Relaxed surfaces of Ga9Ti24C18Ta6O6Cs (P-62m)

Miller indices refer to the conventional cell with roughly a = 5.3 Å, c = 34.6 Å. A slab's termination, or an adsorbate's site, needn't be the most stable one. Unless it was free, the lattice is the bulk crystal's, which may come from another functional.

A (0001) slab (36 C, 2 Cs, 18 Ga, 12 O, 12 Ta and 48 Ti atoms), relaxed in r2SCAN:
128
Lattice="5.3252 0 0 0 9.2236 0 0 0 51.1353" pbc="T T F"
Cs 0.006 0 8.498
O 3.563 0 10.751
O 0.883 1.519 10.754
O 3.55 3.067 10.777
O 0.887 4.612 10.776
O 3.55 6.157 10.777
O 0.883 7.704 10.754
Ti 1.772 3.079 11.703
Ti 4.425 4.612 11.693
Ti 1.772 6.145 11.703
Ti 1.795 0 11.778
Ti 4.433 1.55 11.776
Ti 4.433 7.674 11.776
C 0.003 0 12.995
C 2.662 1.54 12.986
C 0.002 3.077 12.976
C 2.661 4.612 12.968
C 0.002 6.146 12.976
C 2.662 7.684 12.986
Ta 3.557 0 14.312
Ta 0.892 1.538 14.304
Ta 3.547 3.077 14.297
Ta 0.882 4.612 14.289
Ta 3.547 6.147 14.297
Ta 0.892 7.685 14.304
C 1.776 0 15.64
C 4.439 1.541 15.638
C 1.775 3.078 15.632
C 4.438 4.612 15.63
C 1.775 6.146 15.632
C 4.439 7.683 15.638
Ti 0.001 0 16.739
Ti 2.663 1.538 16.738
Ti 0.002 3.076 16.732
Ti 2.664 4.612 16.731
Ti 0.002 6.148 16.732
Ti 2.663 7.685 16.738
Ga 3.549 0 18.907
Ga 0.886 1.54 18.907
Ga 3.551 3.077 18.906
Ga 0.889 4.612 18.905
Ga 3.551 6.146 18.906
Ga 0.886 7.683 18.907
Ti 5.325 0 21.088
Ti 2.662 1.538 21.088
Ti 5.325 3.075 21.088
Ti 2.662 4.612 21.088
Ti 5.325 6.149 21.088
Ti 2.662 7.686 21.088
C 1.774 0 22.23
C 4.437 1.537 22.23
C 1.774 3.075 22.231
C 4.437 4.612 22.231
C 1.774 6.149 22.231
C 4.437 7.686 22.23
Ti 3.549 0 23.372
Ti 0.886 1.537 23.372
Ti 3.549 3.074 23.372
Ti 0.886 4.612 23.372
Ti 3.549 6.149 23.372
Ti 0.886 7.686 23.372
Ga 0 0 25.567
Ga 2.662 1.537 25.568
Ga 0 3.074 25.568
Ga 2.663 4.612 25.568
Ga 0 6.149 25.568
Ga 2.662 7.686 25.568
Ti 3.549 0 27.763
Ti 0.886 1.537 27.763
Ti 3.549 3.075 27.764
Ti 0.886 4.612 27.764
Ti 3.549 6.149 27.764
Ti 0.886 7.686 27.763
C 1.774 0 28.904
C 4.437 1.537 28.905
C 1.774 3.075 28.905
C 4.437 4.612 28.906
C 1.774 6.149 28.905
C 4.437 7.686 28.905
Ti 5.325 0 30.047
Ti 2.662 1.537 30.047
Ti 5.325 3.074 30.048
Ti 2.662 4.612 30.048
Ti 5.325 6.149 30.048
Ti 2.662 7.687 30.047
Ga 3.552 0 32.23
Ga 0.888 1.534 32.23
Ga 3.549 3.071 32.229
Ga 0.886 4.612 32.228
Ga 3.549 6.152 32.229
Ga 0.888 7.689 32.23
Ti 0.002 0 34.405
Ti 2.664 1.536 34.403
Ti 0.001 3.073 34.398
Ti 2.663 4.612 34.396
Ti 0.001 6.15 34.398
Ti 2.664 7.688 34.403
C 1.775 0 35.505
C 4.438 1.534 35.503
C 1.776 3.071 35.498
C 4.439 4.612 35.495
C 1.776 6.152 35.498
C 4.438 7.69 35.503
Ta 3.545 0 36.846
Ta 0.885 1.535 36.838
Ta 3.554 3.074 36.831
Ta 0.894 4.612 36.823
Ta 3.554 6.15 36.831
Ta 0.885 7.689 36.838
C 5.324 3.072 38.15
C 2.666 4.612 38.14
C 5.324 6.152 38.15
C 5.323 0 38.167
C 2.664 1.534 38.159
C 2.664 7.689 38.159
Ti 1.763 0 39.442
Ti 4.434 1.533 39.432
Ti 1.77 3.062 39.359
Ti 4.458 4.612 39.357
Ti 1.77 6.162 39.359
Ti 4.434 7.69 39.432
O 3.55 0 40.359
O 0.888 1.545 40.359
O 3.546 3.093 40.382
O 0.9 4.612 40.384
O 3.546 6.131 40.382
O 0.888 7.678 40.359
Cs 2.668 4.612 42.637

A (11-21) slab (72 C, 4 Cs, 36 Ga, 24 O, 24 Ta and 96 Ti atoms), relaxed in r2SCAN with the first 150 atoms held:
256
Lattice="9.2236 0 0 4.6118 34.8571 0 0 0 31.2979" pbc="T T F"
Cs 9.224 16.92 12.422
C 4.612 30.982 12.609
C 7.686 30.982 12.609
C 10.761 30.982 12.609
Ta 1.537 10.757 12.84
Ta 4.612 10.757 12.84
Ta 7.687 10.757 12.84
C 3.075 21.699 12.788
C 6.149 21.699 12.788
C 9.224 21.701 12.788
C 3.075 2.791 13.12
C 6.149 2.791 13.12
C 9.224 2.791 13.12
O 4.612 14.283 13.118
O 7.693 14.284 13.106
O 10.754 14.284 13.106
Ti 6.149 25.444 13.075
Ti 9.224 25.444 13.075
Ti 12.298 25.444 13.075
Ti 6.149 29.774 13.407
Ti 9.224 29.774 13.407
Ti 12.298 29.774 13.407
O 4.612 19.421 13.512
O 7.693 19.422 13.5
O 10.754 19.422 13.5
C 3.075 9.358 13.623
C 6.149 9.358 13.623
C 9.224 9.358 13.623
Ga 6.149 34.247 13.749
Ga 9.224 34.247 13.749
Ga 12.298 34.247 13.749
Ta 4.612 22.948 13.774
Ta 7.687 22.948 13.774
Ta 10.76 22.948 13.774
Ti 3.069 13.243 13.917
Ti 6.154 13.243 13.917
Ti 9.224 13.242 13.926
Ti 1.537 3.862 14.092
Ti 4.612 3.862 14.092
Ti 7.686 3.862 14.092
Ga 4.612 27.535 14.125
Ga 7.686 27.535 14.125
Ga 10.761 27.535 14.125
Ti 1.537 8.193 14.424
Ti 4.612 8.193 14.424
Ti 7.686 8.193 14.424
Ti 3.069 20.327 14.46
Ti 6.154 20.327 14.46
Ti 9.224 20.326 14.469
Ti 4.612 31.982 14.466
Ti 7.686 31.982 14.466
Ti 10.761 31.982 14.466
C 4.612 11.936 14.71
C 7.686 11.937 14.711
C 10.761 11.937 14.711
Ti 3.075 1.519 14.803
Ti 6.149 1.519 14.803
Ti 9.224 1.519 14.803
C 6.149 24.211 14.761
C 9.224 24.211 14.761
C 12.298 24.211 14.761
Ga 3.075 5.966 15.143
Ga 6.149 5.966 15.143
Ga 9.224 5.966 15.143
Cs 4.612 16.717 15.077
C 6.149 30.778 15.264
C 9.224 30.778 15.264
C 12.298 30.778 15.264
C 4.612 21.498 15.443
C 7.686 21.496 15.443
C 10.761 21.496 15.443
Ta 3.075 10.554 15.494
Ta 6.149 10.554 15.494
Ta 9.224 10.553 15.495
Ti 4.612 25.24 15.73
Ti 7.686 25.24 15.73
Ti 10.761 25.24 15.73
C 1.537 2.587 15.775
C 4.612 2.587 15.775
C 7.686 2.587 15.775
O 3.081 14.08 15.761
O 6.142 14.08 15.761
O 9.224 14.079 15.773
Ti 4.612 29.571 16.061
Ti 7.686 29.571 16.061
Ti 10.761 29.571 16.061
O 3.081 19.218 16.155
O 6.142 19.218 16.155
O 9.224 19.217 16.166
C 1.537 9.155 16.278
C 4.612 9.155 16.278
C 7.686 9.155 16.278
Ta 3.075 22.744 16.428
Ta 6.149 22.744 16.428
Ta 9.224 22.744 16.429
Ga 4.612 34.044 16.404
Ga 7.686 34.044 16.404
Ga 10.761 34.044 16.404
Ti 4.612 13.039 16.581
Ti 7.681 13.039 16.572
Ti 10.766 13.039 16.572
Ti 3.075 3.659 16.747
Ti 6.149 3.659 16.747
Ti 9.224 3.659 16.747
Ga 6.149 27.332 16.78
Ga 9.224 27.332 16.78
Ga 12.298 27.332 16.78
Ti 3.075 7.99 17.079
Ti 6.149 7.99 17.079
Ti 9.224 7.99 17.079
Ti 4.612 20.123 17.124
Ti 7.681 20.123 17.115
Ti 10.766 20.123 17.115
Ti 6.149 31.779 17.121
Ti 9.224 31.779 17.121
Ti 12.298 31.779 17.121
C 3.075 11.734 17.365
C 6.149 11.734 17.365
C 9.224 11.732 17.365
C 4.612 24.008 17.416
C 7.686 24.008 17.416
C 10.761 24.008 17.416
Ti 1.537 1.316 17.457
Ti 4.612 1.316 17.457
Ti 7.686 1.316 17.457
Cs 9.224 16.513 17.732
Ga 1.537 5.763 17.798
Ga 4.612 5.763 17.798
Ga 7.686 5.763 17.798
C 4.612 30.575 17.919
C 7.686 30.575 17.919
C 10.761 30.575 17.919
Ta 1.537 10.35 18.149
Ta 4.612 10.35 18.15
Ta 7.687 10.35 18.149
C 3.075 21.293 18.098
C 6.149 21.293 18.098
C 9.224 21.294 18.098
C 3.075 2.384 18.429
C 6.149 2.384 18.429
C 9.224 2.384 18.429
O 4.612 13.876 18.428
O 7.693 13.877 18.416
O 10.754 13.877 18.416
Ti 6.149 25.037 18.385
Ti 9.224 25.037 18.385
Ti 12.298 25.037 18.385
Ti 6.149 29.368 18.716
Ti 9.224 29.368 18.716
Ti 12.298 29.368 18.716
O 4.612 19.986 8.428
O 7.679 20.145 8.361
O 10.768 20.145 8.361
Ti 3.081 20.657 9.286
Ti 6.142 20.657 9.286
Ti 9.224 20.651 9.278
Cs 4.612 16.964 9.564
C 4.612 22.015 10.174
C 7.687 22.013 10.208
C 10.76 22.013 10.208
O 3.088 14.247 10.574
O 6.136 14.247 10.574
O 9.224 14.277 10.631
O 3.078 19.61 10.836
O 6.145 19.61 10.836
O 9.224 19.617 10.841
Ta 3.075 23.06 11.184
Ta 6.148 23.06 11.184
Ta 9.224 23.06 11.184
Ti 4.612 13.472 11.395
Ti 7.68 13.482 11.378
Ti 10.767 13.482 11.378
Ga 4.612 34.427 11.394
Ga 7.686 34.427 11.394
Ga 10.761 34.427 11.394
Ti 4.612 20.539 11.891
Ti 7.683 20.552 11.875
Ti 10.765 20.552 11.875
Ti 6.149 32.2 11.942
Ti 9.224 32.2 11.942
Ti 12.298 32.2 11.942
C 9.224 12.01 12.036
C 3.077 12.017 12.052
C 6.147 12.017 12.052
C 4.612 24.465 12.061
C 7.686 24.465 12.062
C 10.761 24.465 12.062
Ti 1.537 1.688 12.275
Ti 4.612 1.688 12.275
Ti 7.686 1.688 12.275
C 3.075 8.973 18.958
C 6.149 8.973 18.958
C 9.224 8.971 18.958
Ta 4.612 22.587 18.994
Ta 7.686 22.587 18.993
Ta 10.761 22.587 18.993
Ga 6.149 33.845 19.002
Ga 9.224 33.845 19.002
Ga 12.298 33.845 19.002
Ti 3.082 12.725 19.115
Ti 6.141 12.725 19.115
Ti 9.224 12.698 19.122
Ti 1.537 3.463 19.398
Ti 4.612 3.463 19.398
Ti 7.686 3.463 19.398
Ga 4.612 27.141 19.365
Ga 7.687 27.141 19.365
Ga 10.761 27.141 19.365
Ti 4.612 31.59 19.743
Ti 7.686 31.59 19.743
Ti 10.761 31.59 19.743
Ti 1.538 7.769 19.764
Ti 4.612 7.771 19.765
Ti 7.686 7.769 19.764
Ti 3.074 1.105 20.076
Ti 6.149 1.105 20.076
Ti 9.224 1.105 20.076
C 1.538 11.552 20.072
C 4.612 11.554 20.07
C 7.685 11.552 20.072
C 6.149 23.663 20.143
C 9.224 23.663 20.143
C 12.298 23.663 20.143
Ga 3.076 5.552 20.398
Ga 6.148 5.552 20.398
Ga 9.224 5.552 20.398
C 6.149 30.435 20.631
C 9.224 30.435 20.631
C 12.298 30.435 20.631
Ta 3.074 10.129 20.731
Ta 6.149 10.129 20.731
Ta 9.224 10.124 20.733
Ti 4.612 24.804 20.897
Ti 7.686 24.804 20.896
Ti 10.761 24.804 20.896
C 1.537 2.112 21.129
C 4.612 2.112 21.129
C 7.686 2.112 21.129
Ti 4.612 29.193 21.241
Ti 7.687 29.194 21.241
Ti 10.761 29.194 21.241
C 1.537 8.873 21.7
C 4.612 8.875 21.701
C 7.686 8.873 21.7
Ga 6.15 26.938 21.709
Ga 9.224 26.937 21.71
Ga 12.297 26.938 21.709
Ti 3.075 3.24 21.927
Ti 6.149 3.24 21.927
Ti 9.224 3.24 21.927
Ti 3.075 7.636 22.277
Ti 6.149 7.636 22.277
Ti 9.224 7.634 22.278
Ga 1.539 5.398 22.74
Ga 4.612 5.398 22.742
Ga 7.685 5.398 22.74

A (11-20) slab (72 C, 4 Cs, 36 Ga, 24 O, 24 Ta and 96 Ti atoms), relaxed in r2SCAN with the first 146 atoms held:
256
Lattice="9.2236 0 0 0 34.7553 0 0 0 30.5808" pbc="T T F"
C 1.537 3.343 12.628
C 4.612 3.343 12.628
C 7.686 3.343 12.628
C 1.537 9.929 12.628
C 4.612 9.929 12.628
C 7.686 9.929 12.628
Ti 1.542 13.825 12.625
Ti 4.612 13.825 12.634
Ti 7.681 13.825 12.625
Ti 1.542 20.93 12.625
Ti 4.612 20.93 12.634
Ti 7.681 20.93 12.625
C 1.537 24.826 12.628
C 4.612 24.826 12.628
C 7.686 24.826 12.628
C 1.537 31.412 12.628
C 4.612 31.412 12.628
C 7.686 31.412 12.628
Ga 0 0 13.515
Ga 3.075 0 13.515
Ga 6.149 0 13.515
Ti 0 4.486 13.515
Ti 3.075 4.486 13.515
Ti 6.149 4.486 13.515
Ti 0 8.829 13.515
Ti 3.075 8.829 13.515
Ti 6.149 8.829 13.515
C 0 12.583 13.515
C 3.075 12.584 13.515
C 6.149 12.584 13.515
Cs 0 17.378 13.515
C 0 22.173 13.515
C 3.075 22.171 13.515
C 6.149 22.171 13.515
Ti 0 25.926 13.515
Ti 3.075 25.926 13.515
Ti 6.149 25.926 13.515
Ti 0 30.27 13.515
Ti 3.075 30.27 13.515
Ti 6.149 30.27 13.515
Ti 1.537 2.204 14.403
Ti 4.612 2.204 14.403
Ti 7.686 2.204 14.403
Ga 1.537 6.664 14.403
Ga 4.612 6.664 14.403
Ga 7.686 6.664 14.403
Ta 1.537 11.264 14.403
Ta 4.612 11.264 14.403
Ta 7.687 11.264 14.403
O 1.53 14.801 14.399
O 4.612 14.801 14.411
O 7.693 14.801 14.399
O 1.53 19.954 14.399
O 4.612 19.954 14.411
O 7.693 19.954 14.399
Ta 1.537 23.491 14.403
Ta 4.612 23.491 14.403
Ta 7.687 23.491 14.403
Ga 1.537 28.092 14.403
Ga 4.612 28.092 14.403
Ga 7.686 28.092 14.403
Ti 1.537 32.552 14.403
Ti 4.612 32.552 14.403
Ti 7.686 32.552 14.403
C 0 3.343 15.29
C 3.075 3.343 15.29
C 6.149 3.343 15.29
C 0 9.929 15.29
C 3.075 9.929 15.29
C 6.149 9.929 15.29
Ti 0 13.825 15.296
Ti 3.069 13.825 15.287
Ti 6.154 13.825 15.287
Ti 0 20.93 15.296
Ti 3.069 20.93 15.287
Ti 6.154 20.93 15.287
C 0 24.826 15.29
C 3.075 24.826 15.29
C 6.149 24.826 15.29
C 0 31.412 15.29
C 3.075 31.412 15.29
C 6.149 31.412 15.29
Ga 1.537 0 16.178
Ga 4.612 0 16.178
Ga 7.686 0 16.178
Ti 1.537 4.486 16.178
Ti 4.612 4.486 16.178
Ti 7.686 4.486 16.178
Ti 1.537 8.829 16.178
Ti 4.612 8.829 16.178
Ti 7.686 8.829 16.178
C 1.537 12.584 16.178
C 4.612 12.583 16.178
C 7.686 12.584 16.178
Cs 4.612 17.378 16.178
C 1.537 22.171 16.178
C 4.612 22.173 16.178
C 7.686 22.171 16.178
Ti 1.537 25.926 16.178
Ti 4.612 25.926 16.178
Ti 7.686 25.926 16.178
Ti 1.537 30.27 16.178
Ti 4.612 30.27 16.178
Ti 7.686 30.27 16.178
Ti 0 2.204 17.065
Ti 3.075 2.204 17.065
Ti 6.149 2.204 17.065
Ga 0 6.664 17.066
Ga 3.075 6.664 17.065
Ga 6.149 6.664 17.065
Ta 0 11.264 17.066
Ta 3.075 11.264 17.065
Ta 6.149 11.264 17.065
O 0 14.801 17.073
O 3.081 14.801 17.061
O 6.142 14.801 17.061
O 0 19.954 17.073
O 3.081 19.954 17.061
O 6.142 19.954 17.061
Ta 0 23.491 17.066
Ta 3.075 23.491 17.065
Ta 6.149 23.491 17.065
Ga 0 28.092 17.066
Ga 3.075 28.092 17.065
Ga 6.149 28.092 17.065
Ti 0 32.552 17.065
Ti 3.075 32.552 17.065
Ti 6.149 32.552 17.065
Ti 1.542 13.825 17.95
Ti 7.681 13.825 17.95
Ti 1.542 20.93 17.95
Ti 7.681 20.93 17.95
C 1.537 3.343 17.953
C 4.612 3.343 17.953
C 7.686 3.343 17.953
C 1.537 9.929 17.953
C 4.612 9.929 17.953
C 7.686 9.929 17.953
Ti 4.612 13.825 17.959
Ti 4.612 20.93 17.959
C 1.537 24.826 17.953
C 4.612 24.826 17.953
C 7.686 24.826 17.953
C 1.537 31.412 17.953
C 4.612 31.412 17.953
C 7.686 31.412 17.953
Cs 0 17.378 8.532
O 1.523 14.582 9.195
O 4.612 14.566 9.214
O 7.701 14.582 9.195
O 1.523 20.173 9.195
O 4.612 20.189 9.214
O 7.701 20.173 9.195
Ti 0 13.873 10.078
Ti 3.063 13.88 10.058
Ti 6.16 13.88 10.058
Ti 0 20.882 10.078
Ti 3.063 20.875 10.058
Ti 6.16 20.875 10.058
Cs 4.612 17.378 10.648
C 1.535 12.494 10.882
C 4.612 12.487 10.883
C 7.688 12.494 10.882
C 1.535 22.261 10.882
C 4.612 22.268 10.883
C 7.688 22.261 10.882
Ga 1.537 0 11.152
Ga 4.612 0 11.152
Ga 7.686 0 11.152
O 0 14.838 11.687
O 3.078 14.832 11.671
O 6.146 14.832 11.671
O 0 19.917 11.687
O 3.078 19.924 11.671
O 6.146 19.924 11.671
Ta 0 11.357 11.823
Ta 3.076 11.36 11.821
Ta 6.148 11.36 11.821
Ta 0 23.398 11.823
Ta 3.076 23.395 11.821
Ta 6.148 23.395 11.821
Ti 0 2.178 11.87
Ti 3.075 2.178 11.87
Ti 6.149 2.178 11.87
Ti 0 32.577 11.87
Ti 3.075 32.577 11.87
Ti 6.149 32.577 11.87
Ga 0 0 18.786
Ga 3.075 0 18.786
Ga 6.149 0 18.786
Ti 0 4.494 18.835
Ti 3.075 4.494 18.835
Ti 6.149 4.494 18.835
Ti 0 30.261 18.835
Ti 3.075 30.261 18.835
Ti 6.149 30.261 18.835
Ti 0 8.815 18.87
Ti 3.075 8.814 18.869
Ti 6.149 8.814 18.869
C 0 12.66 18.918
C 3.075 12.665 18.922
C 6.148 12.665 18.922
C 0 22.095 18.918
C 3.075 22.09 18.922
C 6.148 22.09 18.922
Ti 0 25.94 18.87
Ti 3.075 25.941 18.869
Ti 6.149 25.941 18.869
Ta 4.612 11.249 19.64
Ta 1.537 11.251 19.639
Ta 7.686 11.251 19.639
Ta 1.537 23.504 19.639
Ta 4.612 23.506 19.64
Ta 7.686 23.504 19.639
Ti 1.537 2.196 19.694
Ti 4.612 2.196 19.694
Ti 7.686 2.196 19.694
Ga 1.537 6.654 19.668
Ga 4.612 6.654 19.668
Ga 7.686 6.654 19.668
Ga 1.537 28.101 19.668
Ga 4.612 28.102 19.668
Ga 7.686 28.101 19.668
Ti 1.537 32.559 19.694
Ti 4.612 32.559 19.694
Ti 7.686 32.559 19.694
C 0 3.282 20.666
C 3.075 3.282 20.666
C 6.149 3.282 20.666
C 0 10.078 20.702
C 3.075 10.078 20.702
C 6.149 10.078 20.702
C 0 24.677 20.702
C 3.075 24.677 20.702
C 6.149 24.677 20.702
C 0 31.473 20.666
C 3.075 31.473 20.666
C 6.149 31.473 20.666
Ti 1.537 4.47 21.373
Ti 4.612 4.47 21.373
Ti 7.686 4.47 21.373
Ti 1.537 8.887 21.374
Ti 4.612 8.886 21.374
Ti 7.686 8.887 21.374
Ti 1.537 25.868 21.374
Ti 4.612 25.87 21.374
Ti 7.686 25.868 21.374
Ti 1.537 30.286 21.373
Ti 4.612 30.285 21.373
Ti 7.686 30.286 21.373
Ga 0 6.691 22.01
Ga 3.074 6.691 22.01
Ga 6.15 6.691 22.01
Ga 0 28.064 22.01
Ga 3.074 28.065 22.01
Ga 6.15 28.065 22.01
